Relaxed surfaces of P3Tm7S6 (P-31m)

Miller indices refer to the conventional cell with roughly a = 6.7 Å, c = 9.3 Å. A slab's termination, or an adsorbate's site, needn't be the most stable one. Unless it was free, the lattice is the bulk crystal's, which may come from another functional.

A (2-1-12) slab (12 P, 24 S and 28 Tm atoms), relaxed in r2SCAN:
64
Lattice="11.6381 0 0 0 11.7223 0 0 0 23.6752" pbc="T T F"
S 3.775 4.045 7.424
S 3.775 7.678 7.424
P 0.031 0 7.633
S 7.957 0 7.712
P 0 3.901 7.676
S 7.776 4.017 7.719
S 7.776 7.705 7.719
P 0 7.821 7.676
S 3.727 0 7.781
Tm 9.712 1.927 7.787
Tm 2.038 1.999 7.805
Tm 2.038 9.723 7.805
Tm 9.712 9.795 7.787
Tm 1.953 5.861 7.902
Tm 5.631 5.861 7.854
Tm 9.725 5.861 7.857
Tm 7.689 0 10.335
Tm 3.884 0 10.38
S 1.915 1.901 10.405
Tm 7.669 3.882 10.41
S 5.85 5.861 10.449
Tm 7.669 7.84 10.41
S 1.915 9.821 10.405
Tm 0.043 0 10.464
S 5.813 1.896 10.518
P 9.682 1.957 10.48
Tm 0.037 3.892 10.489
S 1.841 5.861 10.543
P 9.654 5.861 10.511
Tm 0.037 7.83 10.489
S 5.813 9.827 10.518
P 9.682 9.766 10.48
S 3.893 0 13.132
P 7.718 0 13.165
S 11.523 0 13.226
Tm 5.698 1.969 13.186
P 7.69 3.904 13.195
S 11.56 3.965 13.158
Tm 5.691 5.861 13.211
P 7.69 7.818 13.195
S 11.56 7.757 13.158
Tm 5.698 9.753 13.186
Tm 9.703 1.979 13.265
S 3.819 3.96 13.27
Tm 1.85 5.861 13.295
Tm 9.684 5.861 13.34
S 3.819 7.762 13.27
Tm 9.703 9.743 13.265
Tm 0.103 0 15.821
Tm 3.781 0 15.774
Tm 7.647 0 15.818
Tm 3.696 3.862 15.87
Tm 7.66 3.934 15.889
S 2.007 5.861 15.894
Tm 7.66 7.788 15.889
Tm 3.696 7.86 15.87
S 9.596 1.844 15.956
P 5.735 1.96 15.999
P 5.703 5.861 16.043
S 9.415 5.861 15.964
P 5.735 9.762 15.999
S 9.596 9.878 15.956
S 1.96 1.817 16.251
S 1.96 9.906 16.251

A (0001) slab (12 P, 24 S and 28 Tm atoms), relaxed in r2SCAN:
64
Lattice="6.7679 0 0 0 11.7223 0 0 0 34.2357" pbc="T T F"
Tm 0.043 0 8.061
S 2.202 0 9.237
S 5.675 1.852 9.208
S 5.675 9.87 9.208
S 2.249 3.843 9.315
S 5.625 5.861 9.286
S 2.249 7.879 9.315
Tm 1.125 5.861 10.59
Tm 4.473 3.99 10.662
Tm 4.473 7.732 10.662
Tm 1.171 2.041 10.83
Tm 1.171 9.681 10.83
Tm 4.528 0 10.884
P 0.004 0 12.402
P 3.407 1.954 12.39
P 6.747 3.912 12.382
P 3.377 5.861 12.364
P 6.747 7.81 12.382
P 3.407 9.768 12.39
Tm 5.643 1.994 14.039
Tm 2.233 3.913 14.01
Tm 5.643 5.861 13.997
Tm 2.233 7.809 14.01
Tm 5.643 9.728 14.039
Tm 2.294 0 14.054
S 4.612 0 15.513
S 1.105 1.884 15.501
S 4.451 3.98 15.49
S 1.192 5.861 15.482
S 4.451 7.743 15.49
S 1.105 9.839 15.501
Tm 0.006 0 17.121
Tm 3.378 5.861 17.115
S 5.7 1.881 18.745
S 2.279 3.977 18.734
S 5.54 5.861 18.723
S 2.279 7.745 18.734
S 5.7 9.841 18.745
S 2.192 0 18.754
Tm 4.509 0 20.239
Tm 1.151 1.948 20.225
Tm 4.509 3.867 20.197
Tm 1.09 5.861 20.182
Tm 4.509 7.855 20.197
Tm 1.151 9.775 20.225
P 6.745 3.907 21.846
P 3.38 5.861 21.833
P 6.745 7.815 21.846
P 0.007 0 21.872
P 3.405 1.949 21.854
P 3.405 9.774 21.854
Tm 2.213 3.82 23.406
Tm 5.624 5.861 23.352
Tm 2.213 7.902 23.406
Tm 2.259 0 23.645
Tm 5.679 1.871 23.573
Tm 5.679 9.851 23.573
S 4.527 0 24.95
S 1.135 2.018 24.921
S 1.135 9.704 24.921
S 4.477 4.009 25.028
S 1.182 5.861 24.998
S 4.477 7.713 25.028
Tm 3.341 5.861 26.175

A (2-1-12) slab (18 P, 36 S and 42 Tm atoms), relaxed in r2SCAN with the first 32 atoms held:
96
Lattice="11.6381 0 0 0 11.7223 0 0 0 29.181" pbc="T T F"
S 3.905 0 13.174
P 7.702 0 13.214
Tm 5.708 1.966 13.184
Tm 9.696 1.966 13.244
P 7.702 3.907 13.214
S 11.57 3.977 13.156
Tm 1.883 5.861 13.214
Tm 5.721 5.861 13.166
S 11.57 7.745 13.156
P 7.702 7.815 13.214
Tm 5.708 9.756 13.184
Tm 9.696 9.756 13.244
S 11.499 0 13.254
S 3.835 3.977 13.272
Tm 9.683 5.861 13.262
S 3.835 7.745 13.272
Tm 3.753 0 15.919
S 9.602 1.884 15.909
Tm 3.74 3.895 15.937
S 1.938 5.861 15.927
Tm 3.74 7.828 15.937
S 9.602 9.839 15.909
Tm 7.716 0 16.015
Tm 11.553 0 15.967
S 1.867 1.884 16.025
P 5.734 1.954 15.967
Tm 7.728 3.895 15.997
P 5.734 5.861 15.967
S 9.531 5.861 16.007
Tm 7.728 7.828 15.997
S 1.867 9.839 16.025
P 5.734 9.769 15.967
S 3.779 4.043 7.415
S 3.779 7.679 7.415
P 0.04 0 7.637
S 7.956 0 7.733
P 0.006 3.9 7.676
S 7.785 4.017 7.714
S 7.785 7.705 7.714
P 0.006 7.822 7.676
S 3.737 0 7.815
Tm 9.718 1.92 7.782
Tm 2.046 1.991 7.817
Tm 5.639 5.861 7.834
Tm 9.732 5.861 7.843
Tm 2.046 9.731 7.817
Tm 9.718 9.802 7.782
Tm 1.959 5.861 7.883
Tm 3.879 0 10.422
Tm 7.689 0 10.362
S 1.914 1.903 10.419
Tm 7.669 3.874 10.411
S 5.856 5.861 10.423
Tm 7.669 7.849 10.411
S 1.914 9.819 10.419
Tm 0.042 0 10.508
S 5.812 1.9 10.52
P 9.685 1.957 10.469
Tm 0.038 3.882 10.481
S 1.846 5.861 10.527
P 9.66 5.861 10.494
Tm 0.038 7.84 10.481
S 5.812 9.823 10.52
P 9.685 9.765 10.469
P 3.777 0 18.687
S 11.591 0 18.654
Tm 1.761 1.979 18.7
P 3.752 3.904 18.712
S 7.625 3.962 18.661
Tm 1.757 5.861 18.673
P 3.752 7.818 18.712
S 7.625 7.761 18.661
Tm 1.761 9.743 18.7
S 7.581 0 18.758
Tm 5.768 1.987 18.77
S 11.523 3.958 18.762
Tm 5.747 5.861 18.819
Tm 9.558 5.861 18.759
S 11.523 7.764 18.762
Tm 5.768 9.735 18.77
Tm 3.705 0 21.338
Tm 7.797 0 21.347
Tm 11.478 0 21.298
Tm 3.719 3.941 21.399
Tm 11.391 3.87 21.364
S 5.48 5.861 21.449
S 9.699 5.861 21.366
Tm 3.719 7.781 21.399
Tm 11.391 7.853 21.364
S 5.652 1.844 21.467
P 1.793 1.961 21.505
P 1.759 5.861 21.544
P 1.793 9.761 21.505
S 5.652 9.878 21.467
S 9.658 1.818 21.766
S 9.658 9.904 21.766
